Relaxed structures: amorphous SiO2/HfO2 with an oxide layer of 50% Ba and 50% Sm

Each slab has the added oxide between SiO2 below and HfO2 above. Learned potentials melted, quenched and relaxed it. DFT then relaxed only its middle, for up to 12 steps.

A slab (Ba4Hf24O106Si24Sm4), relaxed in r2SCAN:
162
Lattice="10.5 0 0 0 10.5 0 0 0 29" pbc="T T F"
O 8.038 7.598 5.029
O 1.297 8.131 5.114
O 9.515 9.741 5.051
O 1.614 5.299 5.231
O 1.598 0.231 5.278
O 8.597 4.931 5.414
O 2.584 2.646 5.528
O 6.602 9.758 5.507
Si 0.568 9.525 5.612
Si 8.099 9.102 5.658
O 4.185 0.449 5.989
O 0.085 3.268 6.026
Si 1.607 3.85 6.036
Si 8.619 6.443 5.992
Si 1.216 6.733 5.955
Si 2.69 1.112 6.111
O 10.165 6.702 6.394
Si 9.147 3.828 6.49
Si 5.559 10.349 6.647
O 7.977 2.748 6.656
O 0.426 9.484 7.238
O 2.138 6.81 7.29
O 8.351 9.051 7.27
O 6.371 1.012 7.394
O 7.773 6.522 7.365
O 2.039 4.202 7.554
O 2.243 1.185 7.68
O 9.152 0.88 7.856
Si 7.746 1.691 7.851
O 5.19 9.317 7.879
O 9.245 4.48 7.998
Si 9.56 9.828 8.026
Si 2.451 5.575 8.302
Si 8.066 5.465 8.546
O 4.051 5.562 8.548
O 6.657 4.666 8.625
Si 2.179 0.999 9.266
O 7.573 2.061 9.44
Si 5.287 4.996 9.443
Si 4.827 9.763 9.416
O 9.411 9.104 9.453
O 1.586 5.843 9.615
O 3.413 10.475 9.62
O 2.624 2.491 9.723
O 0.92 0.453 10.027
O 8.627 6.045 9.997
O 5.942 0.18 10.132
O 4.625 8.413 10.291
O 4.759 3.78 10.37
O 5.777 6.087 10.509
Si 7.111 1.157 10.736
Si 8.547 9.063 10.799
O 7.128 8.29 10.921
Si 3.407 3.11 10.953
Si 5.713 7.554 11.111
O 8.296 0.09 11.244
Si 1.66 5.66 11.197
Si 9.16 6.41 11.535
O 2.282 4.211 11.562
O 9.498 8.07 11.706
O 0.163 5.763 11.768
O 2.685 6.758 11.799
O 6.691 1.974 12.021
Ba 1.565 9.468 11.984
O 3.542 2.154 12.2
O 5.196 7.395 12.64
O 8.189 6.024 12.724
Si 3.7 6.838 13.135
Sm 1.611 2.81 13.455
Ba 7.236 3.844 13.586
O 3.825 5.373 13.789
O 1.776 0.669 13.902
Ba 4.995 0.978 13.946
O 9.952 3.2 14.019
O 3.057 8.043 13.953
Ba 7.746 7.588 15.153
O 2.785 2.758 15.291
O 8.297 1.931 15.546
O 6.683 10.21 15.466
Si 9.684 2.869 15.568
O 5.41 3.274 15.566
Hf 3.845 4.51 15.716
Hf 2.193 0.727 15.909
O 1.908 5.649 16.044
O 3.924 10.258 16.043
Si 7.903 0.482 16.201
O 4.895 6.324 16.229
Sm 2.84 7.757 16.192
O 0.313 1.953 16.296
O 1.323 9.486 16.265
O 9.026 9.845 16.251
O 9.529 4.233 16.428
O 9.743 7.294 16.549
Hf 0.255 5.692 17.316
Sm 5.581 9.511 17.549
Hf 10.36 8.993 17.551
O 7.283 0.835 17.707
O 3.982 4.38 17.772
O 2.18 1.174 17.941
O 6.863 7.569 17.927
O 1.367 7.442 18.022
Sm 5.471 2.564 18.053
O 6.696 4.464 18.125
Hf 5.382 6.069 18.217
O 4.061 7.963 18.209
O 1.228 4.119 18.26
Hf 0.453 2.233 18.414
O 9.911 0.42 18.593
O 4.775 0.437 18.895
O 9.222 5.77 18.957
O 9.711 8.472 19.338
O 9.263 2.73 19.381
Hf 8.189 0.828 19.63
Hf 2.805 4.303 19.605
Hf 8.028 4.331 19.616
Hf 2.626 7.583 19.645
Hf 8.043 7.623 19.627
Hf 3.072 0.856 19.728
O 4.046 5.966 19.747
O 4.027 2.706 19.786
O 6.885 2.405 20.046
O 7.15 9.522 19.995
O 2.064 9.511 20.061
O 1.535 2.374 20.157
O 1.566 5.945 20.208
O 6.813 5.998 20.173
O 2.82 0.728 21.779
O 8.071 0.728 21.783
O 2.818 4.228 21.781
O 8.07 4.227 21.785
O 2.821 7.728 21.777
O 8.072 7.726 21.783
O 0.292 0.728 21.971
O 5.543 0.728 21.975
O 0.29 4.228 21.976
O 5.54 4.226 21.975
O 0.292 7.728 21.974
O 5.545 7.726 21.974
Hf 1.406 2.479 22.262
Hf 6.658 2.478 22.267
Hf 1.406 5.979 22.262
Hf 6.657 5.976 22.265
Hf 1.408 9.478 22.26
Hf 6.659 9.477 22.265
Hf 4.071 0.726 23.365
Hf 9.323 0.726 23.366
Hf 4.069 4.225 23.366
Hf 9.321 4.227 23.369
Hf 4.071 7.726 23.362
Hf 9.322 7.727 23.367
O 2.775 2.479 23.737
O 8.027 2.479 23.742
O 2.774 5.982 23.736
O 8.025 5.979 23.741
O 2.776 9.481 23.735
O 8.026 9.48 23.74
O 5.217 2.476 23.792
O 10.469 2.476 23.789
O 5.215 5.975 23.787
O 10.468 5.978 23.79
O 5.217 9.476 23.788
O 10.469 9.478 23.788

A slab (Ba4Hf24O106Si24Sm4), relaxed in r2SCAN:
162
Lattice="10.5 0 0 0 10.5 0 0 0 29" pbc="T T F"
O 3.55 8.438 5.018
O 6.117 7.909 5.079
O 0.806 8.001 5.212
O 8.722 7.001 5.25
O 2.307 5.9 5.459
Si 2.321 7.546 5.64
O 5.354 0.035 5.677
O 6.654 5.325 5.72
Si 4.986 8.916 5.704
Si 7.18 6.887 5.81
O 6.625 2.439 6.081
Si 10.06 7.42 6.116
O 7.717 10.283 6.545
Si 6.469 0.862 6.602
O 0.992 3.598 6.653
Si 6.401 3.985 6.662
Si 1.484 5.181 6.707
O 0.138 6.085 6.877
O 4.889 4.062 7.232
O 9.618 8.591 7.168
O 7.299 7.582 7.295
O 2.421 7.739 7.254
O 4.834 8.659 7.31
Si 8.091 9.01 7.533
O 7.447 4.266 7.862
O 2.571 5.163 7.933
Si 1.266 2.675 7.988
O 0.709 1.144 8.1
Si 3.432 8.661 8.105
O 2.777 10.134 8.097
O 6.251 1.048 8.226
O 2.889 2.609 8.179
Si 3.678 4.028 8.299
O 8.417 9.53 9.039
Si 1.587 0.183 9.06
O 0.731 3.481 9.308
Si 7.498 4.233 9.501
O 6.018 9.232 9.53
O 0.639 9.462 9.549
O 3.66 8.135 9.612
Si 5.991 0.345 9.663
O 3.89 4.283 9.852
O 8.026 5.733 9.868
O 8.742 3.271 9.986
O 4.499 0.645 10.13
Si 9.618 9.256 10.081
O 6.157 3.725 10.189
O 2.041 1.002 10.385
Si 5.162 8.16 10.364
Si 10.2 3.669 10.533
O 5.742 6.723 10.471
O 9.657 7.736 10.631
O 6.996 0.788 10.811
Ba 2.287 6.214 10.831
O 10.289 5.267 10.942
Si 8.991 6.293 11.028
Si 3.442 1.139 11.226
Si 4.853 3.944 11.323
O 9.391 10.299 11.309
O 3.98 2.547 11.782
O 0.15 2.954 11.914
O 4.961 8.667 11.901
Si 8.036 0.496 12.003
O 4.027 5.198 12.064
O 3.242 0.126 12.486
O 8.358 6.358 12.477
O 8.385 1.948 12.578
O 5.996 4.003 12.633
Sm 6.01 6.255 12.662
O 2.691 8.079 13.1
Si 3.881 9.181 13.051
Si 9.755 2.534 13.231
O 7.619 10.02 13.187
Ba 0.459 9.5 13.556
O 10.432 1.369 14.116
O 9.308 3.627 14.332
O 4.743 9.495 14.368
Ba 5.106 3.015 14.735
O 6.865 7.233 14.683
O 4.499 6.107 14.793
Ba 9.236 6.072 15.149
Sm 6.819 9.595 15.165
O 1.501 5.245 15.71
Si 5.814 6.532 15.682
Hf 2.734 6.711 15.694
O 1.689 8.362 15.7
O 9.373 8.732 15.681
O 6.832 1.32 16.011
Sm 9.114 2.04 16.035
O 6.414 5.101 16.177
O 5.354 7.659 16.746
O 10.458 0.45 16.958
Hf 0.294 8.896 17.024
O 10.499 3.161 17.505
O 0.135 6.674 17.531
O 2.917 6.32 17.626
O 5.269 3.114 17.84
O 2.513 3.127 17.898
O 7.869 3.13 17.859
Hf 1.214 4.894 17.87
O 5.158 10.148 17.916
O 7.677 10.082 17.891
O 2.254 10.265 17.947
Hf 6.308 1.347 18.142
O 7.405 6.674 18.06
Hf 1.226 1.496 18.222
Hf 6.553 4.748 18.231
Hf 6.385 8.473 18.366
O 10.166 8.892 18.975
Hf 3.834 3.204 19.419
O 10.339 4.777 19.425
O 4.939 5.111 19.384
Sm 9.252 6.777 19.381
Hf 3.628 10.116 19.394
O 10.161 1.412 19.548
Hf 9.123 3.213 19.476
Hf 3.531 6.705 19.545
Hf 8.885 10.262 19.541
O 4.82 1.41 19.616
O 4.882 8.246 19.594
O 7.563 1.438 19.864
O 7.699 4.741 19.926
O 2.384 4.951 19.856
O 2.365 1.451 19.951
O 2.403 8.364 19.967
O 7.66 8.562 19.999
O 3.541 3.174 21.609
O 8.79 3.171 21.607
O 3.541 6.662 21.607
O 8.79 6.668 21.607
O 3.544 10.163 21.603
O 8.796 10.165 21.607
O 1.011 3.166 21.798
O 6.261 3.168 21.801
O 1.012 6.665 21.798
O 6.262 6.666 21.803
O 1.016 10.166 21.805
O 6.267 10.164 21.796
Hf 2.127 1.417 22.088
Hf 7.379 1.418 22.083
Hf 2.131 4.917 22.09
Hf 7.38 4.917 22.09
Hf 2.131 8.415 22.085
Hf 7.382 8.415 22.089
Hf 4.793 3.166 23.194
Hf 10.042 3.166 23.192
Hf 4.793 6.664 23.195
Hf 10.044 6.665 23.192
Hf 4.796 10.163 23.187
Hf 10.043 10.165 23.194
O 0.687 1.417 23.617
O 3.496 1.418 23.559
O 5.938 1.413 23.608
O 8.744 1.42 23.56
O 0.691 4.913 23.615
O 3.497 4.923 23.568
O 5.941 4.913 23.619
O 8.748 4.923 23.565
O 0.692 8.413 23.615
O 3.5 8.416 23.558
O 5.942 8.418 23.616
O 8.75 8.418 23.564

A slab (Ba4Hf24O106Si24Sm4), relaxed in r2SCAN:
162
Lattice="10.5 0 0 0 10.5 0 0 0 30" pbc="T T F"
O 10.174 3.996 5.477
O 0.719 6.55 5.545
O 10.313 9.225 5.638
O 7.575 3.194 5.779
O 9.475 1.37 5.868
O 2.319 4.42 5.856
O 6.128 1.006 5.955
O 4.923 3.544 6.13
Si 0.816 5 6.109
Si 9.132 2.937 6.186
Si 0.765 8.012 6.249
O 2.261 8.677 6.309
O 4.152 6.164 6.398
Si 10.264 0.127 6.522
Si 6.217 2.586 6.456
O 5.412 8.695 6.532
Si 3.755 4.588 6.628
O 3.888 0.28 6.708
O 1.303 0.606 6.738
Si 5.433 10.312 6.849
Si 2.505 10.096 7.111
Si 4.936 7.294 7.274
O 0.504 5.069 7.707
O 6.242 6.45 7.721
O 9.269 3.171 7.79
O 0.287 7.834 7.793
O 9.679 10.195 7.985
O 6.409 2.52 8.081
O 8.171 8.088 8.143
O 3.454 4.271 8.192
O 6.099 10.469 8.332
Si 9.619 8.668 8.543
Si 9.75 4.507 8.575
O 4.032 7.667 8.578
O 8.523 5.543 8.701
Si 7.463 6.754 8.714
O 2.544 9.824 8.703
Si 6.594 1.3 9.143
O 8.146 1.205 9.516
Si 3.157 8.612 9.56
Si 3.365 3.976 9.778
O 2.184 2.853 10.04
O 10.337 4.189 10.063
O 1.955 7.691 10.125
O 9.735 8.804 10.141
O 6.884 7.017 10.195
O 5.691 1.373 10.472
O 4.829 3.726 10.502
O 2.815 5.259 10.604
Si 0.793 3.119 10.913
O 3.953 9.16 10.86
Si 8.608 1.533 11.014
O 10.185 1.89 11.089
Si 2.128 6.563 11.253
Si 5.821 2.719 11.399
O 7.541 2.716 11.531
Si 9.308 9.138 11.669
Si 6.97 7.113 11.835
O 8.501 0.124 11.853
O 0.891 6.379 12.207
O 8.361 7.932 12.165
O 3.309 7.1 12.345
Si 4.24 8.496 12.333
O 1.18 3.52 12.395
O 5.808 8.142 12.381
O 6.928 5.713 12.546
O 0.074 9.355 12.614
O 5.218 2.628 12.852
Ba 9.315 4.895 13.116
Ba 3.368 4.282 13.464
O 3.767 9.31 13.624
Sm 1.412 7.991 13.913
Sm 9.99 0.598 14.17
Ba 5.775 0.634 14.353
O 9.293 2.699 14.6
O 8.13 10.043 14.709
O 10.344 6.65 14.846
O 1.01 9.803 15.169
O 3.557 1.617 15.526
O 2.66 7.218 15.784
O 2.004 4.577 16.038
Si 9.66 6.433 16.282
Hf 8.955 2.907 16.526
O 9.053 4.944 16.479
O 9.548 0.821 16.592
O 8.558 7.595 16.572
Hf 8.303 9.623 16.615
Sm 2.593 10.189 16.553
O 4.718 4.124 16.721
Si 2.027 6.07 16.741
O 7.066 2.824 16.82
Hf 3.086 2.974 16.806
Ba 5.291 7.207 16.996
O 6.407 9.982 17.098
O 0.488 6.42 17.357
O 1.666 1.63 17.488
O 2.96 6.013 18.053
Hf 5.889 3.536 18.293
O 4.028 9.395 18.432
O 1.422 9.537 18.417
O 9.296 9.614 18.42
O 4.199 2.248 18.482
O 9.649 2.531 18.503
Hf 0.175 0.674 18.63
O 5.449 5.559 18.836
Hf 5.624 0.197 18.974
O 6.762 1.839 19.295
O 7.73 7.255 19.526
O 7.394 4.232 19.668
Sm 0.356 5.847 19.778
O 2.131 4.185 19.891
Hf 3.583 5.788 19.982
Hf 2.705 9.376 19.968
O 6.728 9.636 20.032
O 1.732 0.857 20.134
Hf 3.043 2.391 20.23
Hf 8.53 2.577 20.159
O 2.257 7.376 20.201
Hf 8.584 9.02 20.159
Hf 6.698 5.966 20.42
O 9.509 0.616 20.496
O 4.294 0.521 20.573
O 4.597 3.984 20.666
O 9.822 4.048 20.716
O 4.955 7.181 20.686
O 9.972 7.637 20.715
O 3.263 2.284 22.274
O 8.513 2.287 22.279
O 3.254 5.77 22.277
O 8.504 5.771 22.279
O 3.261 9.274 22.276
O 8.513 9.274 22.277
O 0.537 2.276 22.469
O 5.788 2.28 22.471
O 0.531 5.773 22.473
O 5.78 5.779 22.478
O 0.537 9.271 22.465
O 5.783 9.275 22.472
Hf 4.673 0.529 22.76
Hf 9.924 0.523 22.759
Hf 4.667 4.027 22.764
Hf 9.914 4.023 22.765
Hf 4.667 7.526 22.764
Hf 9.919 7.522 22.761
Hf 2.005 2.275 23.857
Hf 7.255 2.279 23.861
Hf 1.999 5.771 23.861
Hf 7.251 5.776 23.864
Hf 2.003 9.271 23.857
Hf 7.253 9.276 23.858
O 3.295 0.527 24.225
O 8.547 0.528 24.226
O 3.291 4.025 24.235
O 8.541 4.027 24.24
O 3.292 7.524 24.232
O 8.543 7.524 24.23
O 0.856 0.521 24.284
O 6.107 0.527 24.287
O 0.849 4.022 24.291
O 6.1 4.027 24.293
O 0.852 7.524 24.289
O 6.102 7.53 24.294

A slab (Ba4Hf24O106Si24Sm4), relaxed in r2SCAN:
162
Lattice="10.5 0 0 0 10.5 0 0 0 30" pbc="T T F"
O 3.506 0.895 5.357
O 6.03 0.002 5.485
O 0.724 1.404 5.508
O 8.492 1.073 5.585
O 3.828 8.836 5.796
Si 4.524 10.298 6.021
Si 2.151 1.126 6.24
Si 7.138 0.727 6.43
Si 9.848 1.529 6.365
O 7.426 4.479 6.414
O 1.508 7.546 6.358
O 4.62 3.964 6.47
O 1.972 4.996 6.567
O 9.909 5.659 6.648
O 9.697 3.078 6.771
Si 2.565 8.672 6.841
O 6.497 2.115 7.001
Si 0.924 6.165 7.032
O 1.912 10.171 6.962
O 2.488 2.455 7.136
Si 6.124 3.7 7.073
Si 3.104 3.962 7.137
Si 8.919 4.444 7.12
O 7.571 10.186 7.614
O 4.598 0.019 7.659
O 9.974 0.565 7.678
O 3.237 8.404 8.315
Si 8.942 10.105 8.496
O 6.092 4.233 8.616
O 3.309 4.565 8.602
O 0.801 6.593 8.601
O 8.658 4.427 8.738
O 9.435 8.549 8.73
Si 4.135 9.627 8.943
O 7.077 6.69 9.538
O 5.412 8.837 9.488
Si 4.712 4.444 9.551
Si 10.401 7.533 9.56
O 8.86 0.431 9.903
Si 8.208 5.54 9.922
O 3.119 10.135 10.094
O 4.744 3.066 10.409
O 9.505 6.447 10.366
Si 6.45 7.959 10.359
O 0.885 8.436 10.439
O 4.467 5.672 10.552
O 7.576 9.01 10.739
O 6.469 1.041 10.789
Ba 2.251 2.015 10.858
Si 7.761 0.086 11.061
Si 2.212 9.088 11.119
O 7.651 4.734 11.173
O 3.144 7.828 11.487
Si 5.513 2.126 11.572
O 5.72 7.529 11.749
Si 4.289 6.707 11.835
O 1.67 10.199 12.111
O 4.313 1.465 12.353
O 8.225 0.148 12.588
O 0.642 2.025 12.608
O 6.441 2.983 12.589
Si 7.533 4.218 12.74
O 8.994 3.576 13.043
O 4.203 6.104 13.282
O 8.181 7.935 13.397
Si 10.395 3.01 13.653
O 7.044 5.279 13.796
Si 8.249 9.492 13.823
Hf 0.865 0.242 13.948
O 0.741 4.238 14.299
Ba 10.247 6.78 14.434
Sm 6.106 7.355 14.402
O 1.649 8.838 14.351
O 9.702 9.746 14.476
O 6.903 9.655 14.696
Ba 5.364 1.138 14.828
O 10.217 1.92 14.86
O 2.444 0.931 15.007
O 4.175 8.35 15.258
Si 2.608 8.422 15.59
Ba 3.755 4.944 15.769
O 8.977 5.197 16.125
O 2.014 7.016 16.223
O 5.788 3.382 16.477
Sm 10.477 3.537 16.494
O 5.948 6.295 16.541
Si 2.589 0.657 16.62
O 2.238 9.553 16.801
Hf 7.296 4.601 16.991
O 4.09 0.972 17.09
O 8.587 2.749 17.181
O 1.53 1.689 17.329
O 3.762 5.77 18.347
Hf 5.412 7.019 18.467
Sm 1.841 7.321 18.538
Sm 5.344 2.126 18.636
O 7.393 6.014 18.622
O 0.136 3.536 18.845
O 10.332 6.137 18.757
O 3.939 8.405 18.803
O 10.4 8.727 18.822
O 7.07 3.631 18.901
O 7.003 8.492 18.905
O 3.368 3.191 18.972
Hf 8.764 2.351 19.132
O 7.459 0.907 19.305
Hf 1.639 2.17 19.345
Hf 8.828 7.416 19.288
O 10.26 1.146 19.804
O 2.151 0.352 19.923
O 5.086 0.429 20.108
Hf 3.643 4.746 20.271
O 1.918 5.841 20.344
O 5.365 6.006 20.268
Hf 0.105 4.931 20.413
Hf 3.679 9.563 20.422
Hf 0.262 9.826 20.413
Hf 6.856 9.842 20.397
Hf 7.045 4.874 20.496
O 8.808 6.107 20.815
O 5.349 3.519 20.882
O 8.815 3.495 20.857
O 1.832 8.569 20.888
O 8.82 8.911 20.854
O 1.724 3.392 20.959
O 5.372 8.584 21.03
O 0.084 4.621 22.56
O 3.569 4.622 22.561
O 7.074 4.621 22.556
O 0.083 9.872 22.564
O 3.578 9.87 22.568
O 7.081 9.871 22.57
O 0.083 2.095 22.763
O 3.581 2.094 22.761
O 7.085 2.096 22.758
O 0.077 7.346 22.756
O 3.576 7.345 22.762
O 7.078 7.345 22.753
Hf 1.831 3.212 23.049
Hf 5.331 3.211 23.042
Hf 8.834 3.209 23.045
Hf 1.827 8.463 23.049
Hf 8.829 8.463 23.048
Hf 5.328 8.462 23.052
Hf 0.077 5.877 24.146
Hf 3.574 5.873 24.146
Hf 7.076 5.875 24.141
Hf 0.083 0.623 24.152
Hf 3.582 0.625 24.152
Hf 7.084 0.628 24.152
O 1.828 4.583 24.523
O 5.324 4.582 24.511
O 8.828 4.584 24.512
O 1.83 9.831 24.524
O 5.331 9.832 24.525
O 8.836 9.832 24.522
O 1.834 1.774 24.579
O 5.335 1.775 24.572
O 8.832 1.775 24.579
O 1.823 7.025 24.576
O 5.329 7.022 24.574
O 8.824 7.024 24.573

A slab (Ba4Hf24O106Si24Sm4), relaxed in r2SCAN:
162
Lattice="10.5 0 0 0 10.5 0 0 0 29" pbc="T T F"
O 4.682 3.587 5.009
O 3.889 1.062 5.094
O 7.399 4.626 5.121
O 5.248 6.187 5.087
O 4.439 8.883 5.184
O 2.062 2.992 5.446
O 0.279 1.008 5.526
Si 5.783 4.693 5.505
Si 3.622 2.554 5.733
O 9.86 3.636 5.698
O 8.658 9.953 5.782
O 9.553 6.292 5.856
Si 5.192 7.603 5.882
Si 4.602 10.347 5.891
Si 0.587 2.57 6.018
Si 8.778 4.847 6.022
O 6.201 0.14 6.058
O 6.732 8.081 6.159
O 0.325 8.695 6.293
Si 10.162 10.208 6.323
Si 7.301 9.563 6.561
Si 10.303 7.266 6.947
O 5.727 4.439 7.097
O 4.367 7.405 7.252
O 3.867 2.398 7.352
O 4.069 10.345 7.436
O 0.714 2.523 7.634
O 8.222 4.952 7.569
O 1.017 6.368 7.563
O 10.142 0.188 7.878
O 9.318 7.638 8.191
O 7.586 9.566 8.164
Si 6.739 4.906 8.255
Si 4.22 1.172 8.378
Si 10.347 1.604 8.645
O 8.877 2.277 8.705
Si 4.479 6.776 8.725
O 5.937 6.102 8.926
O 3.257 5.749 8.957
Si 1.607 5.918 9.033
Si 8.551 8.676 9.192
O 5.519 1.374 9.297
O 2.998 1.093 9.514
O 6.985 3.914 9.526
O 0.974 4.594 9.687
O 4.693 8.044 9.738
Si 8.232 2.983 10.007
O 0.333 1.399 10.094
O 1.462 7.148 10.093
O 7.463 7.924 10.127
O 9.615 9.373 10.254
Si 1.854 1.321 10.609
Si 5.994 8.338 10.712
Si 6.121 1.054 10.796
O 9.381 3.817 10.774
O 7.565 1.784 10.893
O 6.129 9.955 10.969
O 1.85 2.836 11.254
Si 0.478 4.008 11.263
O 1.527 10.458 11.522
Si 10.479 9.577 11.645
Si 1.481 6.973 11.718
O 5.275 1.708 12.032
O 1.003 5.423 12.033
O 5.684 7.565 12.073
O 0.441 8.113 12.214
Ba 3.728 4.453 12.497
O 2.908 7.109 12.452
O 0.05 3.272 12.828
O 9.8 10.366 12.848
O 4.137 10.162 13.25
O 3.159 2.062 13.42
Si 4.522 1.226 13.452
Hf 4.388 8.257 13.493
Sm 1.089 1.188 13.664
Si 10.033 3.717 14.315
O 8.701 4.551 14.602
O 5.952 8.263 14.73
O 5.328 1.487 14.82
O 0.74 4.611 15.001
O 3.971 4.857 15.024
O 10.049 2.255 15.075
O 3.42 8.014 15.241
Ba 8.144 9.936 15.22
O 1.193 0.178 15.594
Ba 6.36 4.185 15.84
O 9.809 8.193 16.037
O 2.295 2.614 16.167
Hf 2.419 4.595 16.167
Sm 9.709 6.056 16.169
Sm 1.537 8.582 16.409
Hf 5.069 8.037 16.559
Sm 4.091 1.117 16.946
Hf 0.523 1.693 16.871
O 1.443 6.271 16.951
O 6.327 6.531 16.985
O 5.809 9.764 17.211
O 3.136 9.722 17.569
O 9.737 0.36 17.713
O 9.883 3.041 17.901
O 3.951 6.967 17.916
O 9.141 5.769 18.151
O 5.643 4.243 18.272
O 2.498 4.335 18.254
O 1.983 1.412 18.517
O 5.681 1.448 18.503
O 1.448 8.179 18.895
Hf 5.737 6.192 18.972
Hf 2.298 6.301 18.966
O 6.405 8.076 19.211
Hf 5.908 9.987 19.321
Ba 9.172 8.161 19.399
Hf 2.216 9.985 19.42
Hf 9.372 1.331 19.46
Hf 9.309 4.354 19.495
O 7.921 2.771 19.699
Hf 5.859 3.017 19.759
Hf 2.139 3.115 19.802
O 7.69 0.107 20
O 0.637 5.422 20.026
O 0.38 0.02 20.126
O 7.419 5.424 20.064
O 3.979 5.785 20.093
O 4.063 10.329 20.089
O 3.965 2.631 20.21
O 0.201 2.709 20.203
O 2.256 4.116 21.711
O 5.755 4.116 21.711
O 9.25 4.118 21.714
O 2.266 9.366 21.707
O 5.767 9.366 21.712
O 9.261 9.368 21.708
O 2.258 1.395 21.901
O 5.76 1.394 21.908
O 9.259 1.398 21.905
O 2.26 6.645 21.905
O 5.762 6.645 21.907
O 9.261 6.645 21.906
Hf 0.509 0.283 22.187
Hf 4.009 0.281 22.191
Hf 7.51 0.281 22.194
Hf 0.509 5.532 22.194
Hf 4.01 5.532 22.192
Hf 7.509 5.53 22.195
Hf 2.256 2.867 23.294
Hf 5.756 2.869 23.297
Hf 9.256 2.868 23.298
Hf 2.263 8.119 23.293
Hf 5.764 8.118 23.298
Hf 9.263 8.119 23.295
O 0.508 1.72 23.718
O 4.004 1.724 23.717
O 7.508 1.721 23.722
O 0.501 4.163 23.668
O 4.005 4.166 23.669
O 7.499 4.163 23.672
O 0.513 6.972 23.721
O 4.011 6.975 23.717
O 7.513 6.971 23.723
O 0.512 9.414 23.66
O 4.014 9.417 23.668
O 7.515 9.415 23.67

A slab (Ba4Hf24O106Si24Sm4), relaxed in r2SCAN:
162
Lattice="10.5 0 0 0 10.5 0 0 0 30" pbc="T T F"
O 6.951 3.549 5.434
O 6.337 0.711 5.504
O 4.456 2.57 5.805
O 8.089 6.135 5.76
O 9.718 8.455 5.817
Si 6.037 2.273 5.946
O 7.079 8.586 5.986
O 1.895 8.942 5.968
O 0.237 0.528 6.111
O 2.039 2.406 6.441
Si 7.242 4.876 6.406
Si 8.378 7.651 6.352
Si 0.393 9.435 6.41
Si 6.135 9.835 6.425
O 3.613 6.975 6.496
O 4.548 9.423 6.476
O 5.799 5.492 6.8
Si 3.227 8.515 6.823
O 9.952 2.892 6.932
Si 0.662 1.818 7.017
Si 3.451 2.865 7.06
O 3.433 4.455 7.342
Si 4.321 5.8 7.366
O 6.229 2.314 7.543
O 8.01 4.345 7.751
O 8.595 7.397 7.939
O 6.647 10.227 7.923
O 0.296 9.447 8.023
Si 8.977 3.139 8.215
O 2.76 8.645 8.397
Si 6.831 1.205 8.544
O 3.767 2.085 8.478
O 0.946 1.65 8.628
O 8.358 1.677 8.646
O 4.397 6.359 8.863
Si 1.286 8.733 9.085
O 0.512 7.299 9.261
Si 9.355 7.244 9.418
O 9.877 3.527 9.495
O 5.274 3.977 9.489
Si 4.717 2.475 9.751
O 5.959 1.402 9.894
Si 0.635 2.609 9.923
O 8.733 5.87 10.009
Si 4.861 5.418 10.108
O 1.334 9.649 10.38
O 1.744 3.603 10.522
O 9.059 8.342 10.593
O 6.174 6.096 10.776
O 0.246 1.552 11.077
O 3.927 2.482 11.143
Si 7.645 5.359 11.091
O 3.712 5.15 11.232
O 7.457 3.839 11.441
Si 0.896 0.141 11.567
Si 2.963 3.721 11.592
Ba 7.979 1.4 12.117
O 3.244 8.432 12.248
Si 9.066 8.788 12.2
O 10.133 10.021 12.339
O 2.19 0.43 12.459
O 7.631 9.337 12.55
O 7.972 6.054 12.553
O 0.288 5.538 12.664
Ba 5.641 7.817 13.056
O 2.683 3.683 13.163
Si 3.039 9.717 13.199
Si 9.477 6.095 13.338
O 9.707 7.741 13.284
O 5.799 2.246 13.388
O 4.591 10.285 13.439
Sm 1.925 6.982 13.593
Sm 7.006 4.168 14.074
Si 5.047 1.135 14.257
O 3.955 6.387 14.275
O 8.425 2.531 14.364
O 2.252 9.21 14.496
Si 2.47 2.915 14.607
O 0.983 2.402 14.721
O 3.56 1.697 14.77
O 9.03 5.479 14.752
O 5.806 0.848 15.643
O 5.555 4.573 15.644
O 1.55 6.121 15.608
Hf 9.782 2.422 15.744
O 2.865 3.734 15.942
Hf 3.58 5.703 16.094
O 9.791 0.653 16.323
Sm 4.999 2.737 16.768
Sm 10.055 6.044 16.796
O 8.417 7.516 17.016
Ba 1.84 10.365 16.952
O 9.002 3.723 17.093
O 3.419 7.304 17.19
Ba 7.678 10.259 17.404
O 4.01 4.69 18.102
O 0.696 8.381 18.293
O 1.11 2.166 18.356
O 6.592 2.247 18.375
O 6.043 8.498 18.441
O 3.869 1.857 18.543
O 1.344 5.301 18.569
O 6.531 5.299 18.572
Hf 7.509 7.153 18.731
Hf 7.875 3.809 18.812
Hf 2.565 3.494 18.928
Hf 2.41 7.381 18.856
O 9.063 5.66 18.966
O 3.272 9.146 19.265
O 9.433 0.275 19.362
O 8.63 8.243 19.893
Hf 0.075 1.701 20.03
Hf 5.28 1.954 20.047
Hf 10.366 9.013 20.049
O 9.32 3.373 20.09
Hf 5.088 5.258 20.065
Hf 5.005 8.7 20.097
Hf 0.07 5.198 20.165
O 3.819 6.791 20.174
O 3.941 3.561 20.443
O 5.887 0.074 20.462
O 1.157 0.09 20.648
O 1.301 3.572 20.597
O 6.516 3.578 20.569
O 6.318 6.975 20.608
O 0.948 7.07 20.569
O 5.198 1.807 22.248
O 10.45 1.807 22.241
O 5.199 5.307 22.249
O 10.45 5.308 22.243
O 5.2 8.806 22.248
O 10.45 8.806 22.244
O 2.477 1.802 22.443
O 7.725 1.802 22.444
O 2.477 5.302 22.442
O 7.726 5.303 22.443
O 2.478 8.802 22.44
O 7.727 8.801 22.444
Hf 1.365 0.052 22.727
Hf 6.614 0.051 22.733
Hf 1.364 3.552 22.726
Hf 6.613 3.552 22.732
Hf 1.364 7.052 22.726
Hf 6.613 7.052 22.732
Hf 3.95 1.801 23.833
Hf 9.202 1.801 23.827
Hf 3.949 5.301 23.832
Hf 9.201 5.302 23.828
Hf 3.949 8.8 23.831
Hf 9.202 8.8 23.83
O 5.245 0.054 24.205
O 10.497 0.056 24.2
O 5.245 3.554 24.206
O 10.497 3.553 24.198
O 5.245 7.055 24.206
O 10.497 7.055 24.201
O 2.805 0.052 24.255
O 8.057 0.051 24.256
O 2.804 3.553 24.254
O 8.056 3.552 24.254
O 2.804 7.052 24.253
O 8.056 7.051 24.257
